Relaxed crystal structures

Na2NiO2 (Immm), no spin, relaxed in r2SCAN:
{"group": "Immm", "cell": {"a": 2.827, "b": 4.541, "c": 9.451}, "sites": [["Ni", "2a", 0, 0, 0], ["O", "4j", 0.5, 0, 0.1311], ["Na", "4i", 0, 0, 0.3228]]}

Rb2PtO2 (Immm), no spin, relaxed in r2SCAN:
{"group": "Immm", "cell": {"a": 3.241, "b": 9.112, "c": 6.157}, "sites": [["Pt", "2a", 0, 0, 0], ["O", "4j", 0.5, 0, 0.21], ["Rb", "4h", 0, 0.177, 0.5]]}

Rb2PtO2 (Immm), no spin, relaxed in r2SCAN:
{"group": "Immm", "cell": {"a": 3.252, "b": 5.587, "c": 10.474}, "sites": [["Pt", "2a", 0, 0, 0], ["O", "4j", 0.5, 0, 0.1223], ["Rb", "4i", 0, 0, 0.3323]]}

K2PtO2 (Immm), relaxed in r2SCAN:
{"group": "Immm", "cell": {"a": 3.19, "b": 8.588, "c": 5.989}, "sites": [["Pt", "2a", 0, 0, 0], ["O", "4j", 0.5, 0, 0.2182], ["K", "4h", 0, 0.1748, 0.5]]}

Cs2PtO2 (Immm), no spin, relaxed in r2SCAN:
{"group": "Immm", "cell": {"a": 3.338, "b": 9.733, "c": 6.325}, "sites": [["Pt", "2a", 0, 0, 0], ["O", "4j", 0.5, 0, 0.2005], ["Cs", "4h", 0, 0.1794, 0.5]]}

Cs2PtO2 (Immm), relaxed in r2SCAN:
{"group": "Immm", "cell": {"a": 3.338, "b": 9.732, "c": 6.325}, "sites": [["Pt", "2a", 0, 0, 0], ["O", "4j", 0.5, 0, 0.2005], ["Cs", "4h", 0, 0.1794, 0.5]]}

Li2PtO2 (Immm), no spin, relaxed in r2SCAN:
{"group": "Immm", "cell": {"a": 3.071, "b": 3.792, "c": 8.968}, "sites": [["Pt", "2a", 0, 0, 0], ["O", "4j", 0.5, 0, 0.1509], ["Li", "4i", 0, 0, 0.3072]]}
